Relaxed crystal structures

Cs2GeF6 (P63mc), relaxed in PBE:
{"group": "P6_3mc", "cell": {"a": 6.39, "c": 10.483}, "sites": [["Cs", "2b", "1/3", "2/3", 0.892], ["Cs", "2a", 0, 0, 0.6164], ["Ge", "2b", "1/3", "2/3", 0.2751], ["F", "6c", 0.1959, 0.8041, 0.3731], ["F", "6c", 0.4683, 0.5317, 0.1724]]}

CsGeF5 (R-3c), relaxed in PBE:
{"group": "R-3c", "cell": {"a": 5.518, "c": 33.094}, "sites": [["Cs", "6b", 0, 0, 0], ["Ge", "6a", 0, 0, 0.25], ["F", "18e", 0.3197, 0, 0.25], ["F", "12c", 0, 0, 0.3047]]}

CsGeF3 (R3m), relaxed in PBE:
{"group": "R3m", "cell": {"a": 7.074, "c": 7.909}, "sites": [["Cs", "3a", 0, 0, 0], ["Ge", "3a", 0, 0, 0.5036], ["F", "9b", 0.1276, 0.8724, 0.3678]]}

RbGeF3 (R3m), relaxed in PBE:
{"group": "R3m", "cell": {"a": 7.008, "c": 7.434}, "sites": [["Rb", "3a", 0, 0, 0], ["Ge", "3a", 0, 0, 0.5015], ["F", "9b", 0.128, 0.872, 0.354]]}

CsGeF5 (P63/m), relaxed in PBE:
{"group": "P6_3/m", "cell": {"a": 5.644, "c": 10.97}, "sites": [["Cs", "2b", 0, 0, 0], ["Ge", "2c", "1/3", "2/3", 0.25], ["F", "6h", 0.2895, 0.3343, 0.25], ["F", "4f", "1/3", "2/3", 0.0851]]}

GeF2 (P41212), relaxed in PBE:
{"group": "P4_12_12", "cell": {"a": 5.192, "c": 8.402}, "sites": [["Ge", "4a", 0.0337, 0.0337, 0], ["F", "8b", 0.1415, 0.2771, 0.1528]]}

BaGeF6 (Fm-3m), relaxed in PBE:
{"group": "Fm-3m", "cell": {"a": 8.856}, "sites": [["Ba", "4b", 0.5, 0.5, 0.5], ["Ge", "4a", 0, 0, 0], ["F", "24e", 0.2066, 0, 0]]}

CsGeF5 (P-62c), relaxed in PBE:
{"group": "P-62c", "cell": {"a": 5.644, "c": 10.965}, "sites": [["Cs", "2a", 0, 0, 0], ["Ge", "2c", "1/3", "2/3", 0.25], ["F", "6h", 0.2896, 0.3343, 0.25], ["F", "4f", "1/3", "2/3", 0.085]]}
